Relaxed crystal structures

Fe3O4 (C2/m), relaxed in r2SCAN+U:
{"group": "I2/m", "cell": {"a": 5.96, "b": 12.113, "c": 8.401, "beta": 90.67}, "sites": [["Fe", "4e", 0.75, 0.25, 0.75], ["Fe", "4i", 0.7607, 0, 0.7267], ["Fe", "4g", 0, 0.127, 0], ["Fe", "4h", 0.5, 0.1209, 0], ["Fe", "8j", 0.7439, 0.1305, 0.3708], ["O", "4i", 0.7692, 0, 0.9724], ["O", "4i", 0.75, 0, 0.4981], ["O", "8j", 0.7599, 0.2415, 1.0047], ["O", "8j", 0.9963, 0.121, 0.7547], ["O", "8j", 0.5221, 0.1221, 0.7536]]}

Fe3O4 (C2/m), relaxed in HSE06:
{"group": "I2/m", "cell": {"a": 5.917, "b": 12.057, "c": 8.411, "beta": 90.01}, "sites": [["Fe", "4e", 0.75, 0.25, 0.75], ["Fe", "4i", 0.7532, 0, 0.7171], ["Fe", "4g", 0, 0.124, 0], ["Fe", "4h", 0.5, 0.1171, 0], ["Fe", "8j", 0.7493, 0.1336, 0.3704], ["O", "4i", 0.7598, 0, 0.9745], ["O", "4i", 0.7495, 0, 0.4862], ["O", "8j", 0.751, 0.2437, -0.0106], ["O", "8j", 0.9919, 0.1327, 0.7562], ["O", "8j", 0.5079, 0.1305, 0.7598]]}

Fe11O16 (C2), relaxed in r2SCAN+U:
{"group": "I2", "cell": {"a": 5.911, "b": 12.005, "c": 8.423, "beta": 90.16}, "sites": [["Fe", "4c", 0.759, 0.25, 0.7417], ["Fe", "4c", 0.7431, 0.9958, 0.7281], ["Fe", "2a", 0, 0.122, 0], ["Fe", "2a", 0, 0.874, 0], ["Fe", "2b", 0.5, 0.1074, 0], ["Fe", "4c", 0.7449, 0.1324, 0.3774], ["Fe", "4c", 0.7481, 0.8653, 0.3778], ["O", "4c", 0.778, 0.0028, 0.9676], ["O", "4c", 0.7596, -0.0008, 0.4984], ["O", "4c", 0.7466, 0.2373, 0.989], ["O", "4c", 0.7681, 0.7542, 0.9891], ["O", "4c", 0.9897, 0.1282, 0.7514], ["O", "4c", 0.9908, 0.8706, 0.7547], ["O", "4c", 0.5199, 0.1217, 0.7464], ["O", "4c", 0.5246, 0.8726, 0.7288]]}

Fe3O2(BO3) (Pbam), relaxed in r2SCAN+U:
{"group": "Pbam", "cell": {"a": 9.534, "b": 12.341, "c": 3.066}, "sites": [["Fe", "2a", 0, 0, 0], ["Fe", "2d", 0, 0.5, 0.5], ["Fe", "4g", -0.0008, 0.2741, 0], ["Fe", "4h", 0.2439, 0.114, 0.5], ["B", "4h", 0.2662, 0.3626, 0.5], ["O", "4h", 0.841, 0.0413, 0.5], ["O", "4g", 0.3836, 0.0836, 0], ["O", "4h", 0.3384, 0.2657, 0.5], ["O", "4g", 0.1106, 0.1414, 0], ["O", "4h", 0.6223, 0.138, 0.5]]}
